Relaxed point defects in Cu3P8Zr6 (Pm)

Each is one defect in a periodic cell, named by the atoms that it adds and removes. Nearby atoms may have rearranged, and its site needn't be the most stable one. Unless it was free, the lattice is the bulk crystal's, which may come from another functional.

One interstitial He atom (Cu6HeP16Zr12), relaxed in r2SCAN with the lattice free:
35
Lattice="0 -7.5189 0 6.525 18.7974 -0.0076 10.8598 18.7974 12.2488" pbc="T T T"
Cu 4.36 7.519 0.789
Cu 4.287 11.278 0.821
Cu 1.071 -1.916 0.851
Cu 1.071 1.916 0.851
P 2.169 0 1.509
P 2.157 3.759 1.547
P 5.411 9.397 1.505
P 5.411 13.16 1.505
Zr 3.264 1.873 3.078
Zr 3.264 5.646 3.078
Zr 6.49 11.278 3.066
Zr 6.482 15.038 3.067
P 4.337 3.759 4.608
P 4.337 7.519 4.613
P 7.6 13.157 4.591
P 7.6 16.918 4.591
Zr 8.69 11.278 6.142
Zr 8.688 15.038 6.145
Zr 11.957 20.678 6.135
Zr 11.957 24.435 6.135
P 9.783 13.159 7.656
P 9.783 16.917 7.656
P 13.055 22.557 7.657
P 13.05 26.316 7.658
Zr 10.874 15.038 9.18
Zr 10.87 18.797 9.17
Zr 14.154 24.435 9.207
Zr 14.154 28.198 9.207
P 11.93 16.919 10.726
P 11.93 20.676 10.726
P 15.314 26.316 10.715
P 15.238 30.076 10.7
Cu 13.143 18.797 11.342
Cu 13.051 22.557 11.386
He 10.776 11.278 12.15
